Relaxed structures: P42/nmc HfO2(001) on P-1 HfZrO4(001) [baddeleyite (001)]

2 cells of HfO2(001) on 1 of HfZrO4(001), with [1-10] along [100]; the film is strained by +3.0% and +1.5% in the plane and −0.8% along its normal. The learned potential PET-MAD placed the film on the substrate, for up to three pairs of terminations. DFT then relaxed up to 6 Å on each side of the interface, with the rest of the substrate held and the rest of the film rigid, and the same atoms of each slab alone.

The strained slab of P42/nmc HfO2(001) alone (14 Hf and 28 O atoms), relaxed in r2SCAN+rVV10:
42
Lattice="5.1182 0 0 0.0125 5.1936 0 0 0 30.72" pbc="T T F"
O 2.523 1.768 6.66
O 5.091 4.365 6.657
Hf 1.286 0.506 7.522
Hf 3.854 3.103 7.519
O 4.93 1.607 8.367
O 2.382 4.205 8.364
O 2.099 1.312 9.357
O 4.671 3.912 9.353
Hf 3.185 4.974 10.249
Hf 0.617 2.379 10.254
O 4.395 1.173 11.178
O 1.848 3.771 11.177
O 1.737 1.266 11.892
O 4.31 3.856 11.888
Hf 0.323 0.101 12.857
Hf 2.888 2.698 12.857
O 4.169 1.403 13.871
O 1.616 4 13.871
O 1.611 1.403 14.401
O 4.176 4 14.401
Hf 2.882 0.101 15.416
Hf 0.329 2.698 15.416
O 4.169 1.397 16.427
O 1.616 3.994 16.427
O 1.608 1.398 16.959
O 4.174 3.995 16.959
Hf 0.323 0.101 17.97
Hf 2.888 2.698 17.97
O 4.183 1.418 18.955
O 1.631 4.014 18.955
O 1.619 1.409 19.594
O 4.184 4.005 19.594
Hf 2.867 0.085 20.563
Hf 0.314 2.682 20.563
O 4.172 1.369 21.498
O 1.619 3.966 21.498
O 1.617 1.361 22.284
O 4.182 3.958 22.284
Hf 0.328 0.067 23.172
Hf 2.893 2.664 23.172
O 4.172 1.366 24.08
O 1.619 3.962 24.08

The interface (22 Hf, 60 O and 8 Zr atoms), relaxed in r2SCAN+rVV10:
90
Lattice="5.1182 0 0 0.0125 5.1936 0 0 0 51.84" pbc="T T F"
O 2.811 3.72 6.662
O 5.106 1.075 7.005
Zr 1.569 5.01 7.558
Hf 3.939 2.479 7.839
O 0.357 3.677 8.32
O 2.361 1.356 8.728
O 2.75 3.999 9.232
O 4.689 1.725 9.768
Hf 1.266 2.856 10.143
Zr 3.507 0.26 10.525
O 0.067 4.308 10.888
O 1.918 1.36 11.484
O 2.393 3.861 11.794
O 4.216 0.894 12.48
Zr 0.838 4.999 12.755
Hf 3.048 2.41 13.183
O 4.775 3.48 13.46
O 1.483 1.296 14.164
O 1.979 3.943 14.38
O 3.805 1.758 15.083
Hf 0.415 2.828 15.36
Zr 2.624 0.239 15.788
O 4.364 4.344 16.063
O 1.045 1.368 16.776
O 1.555 3.859 16.992
O 3.354 0.883 17.704
Zr 5.094 4.988 17.979
Hf 2.185 2.399 18.407
O 3.913 3.469 18.684
O 0.621 1.284 19.387
O 1.117 3.932 19.604
O 2.943 1.747 20.307
Hf 4.67 2.817 20.584
Zr 1.762 0.228 21.012
O 3.502 4.333 21.287
O 0.197 1.369 22.001
O 0.687 3.875 22.255
O 2.547 0.931 22.856
Zr 4.214 4.97 23.238
Hf 1.336 2.377 23.625
O 3.01 3.546 24.032
O 4.937 1.227 24.613
O 0.297 3.856 24.932
O 2.253 1.556 25.349
Hf 3.787 2.676 25.922
Zr 1.077 0.13 26.139
O 3.102 4.551 26.683
O 0.243 1.988 27.095
O 2.864 2.402 27.881
O 0.454 4.88 27.99
Hf 3.695 4.131 28.696
Hf 1.181 1.681 28.908
O 2.535 0.25 29.688
O 4.991 2.999 29.821
O 2.424 2.929 30.321
O 0.039 0.551 30.422
Hf 1.366 4.414 31.292
Hf 3.919 1.872 31.413
O 2.473 0.598 32.319
O 5.104 3.29 32.366
O 2.576 3.194 32.892
O 4.989 0.74 32.97
Hf 1.32 1.868 33.922
Hf 3.885 4.465 33.922
O 2.601 0.574 34.936
O 0.048 3.171 34.936
O 0.042 0.574 35.466
O 2.608 3.171 35.466
Hf 3.879 1.868 36.481
Hf 1.327 4.465 36.481
O 2.601 0.568 37.492
O 0.048 3.164 37.492
O 0.04 0.568 38.023
O 2.606 3.165 38.023
Hf 1.32 1.868 39.035
Hf 3.885 4.465 39.035
O 2.615 0.588 40.019
O 0.062 3.185 40.019
O 0.051 0.579 40.659
O 2.616 3.176 40.659
Hf 3.864 1.853 41.628
Hf 1.311 4.449 41.628
O 2.604 0.539 42.563
O 0.051 3.136 42.563
O 0.049 0.531 43.349
O 2.614 3.128 43.349
Hf 1.325 1.835 44.236
Hf 3.89 4.431 44.236
O 2.604 0.536 45.145
O 0.051 3.133 45.145
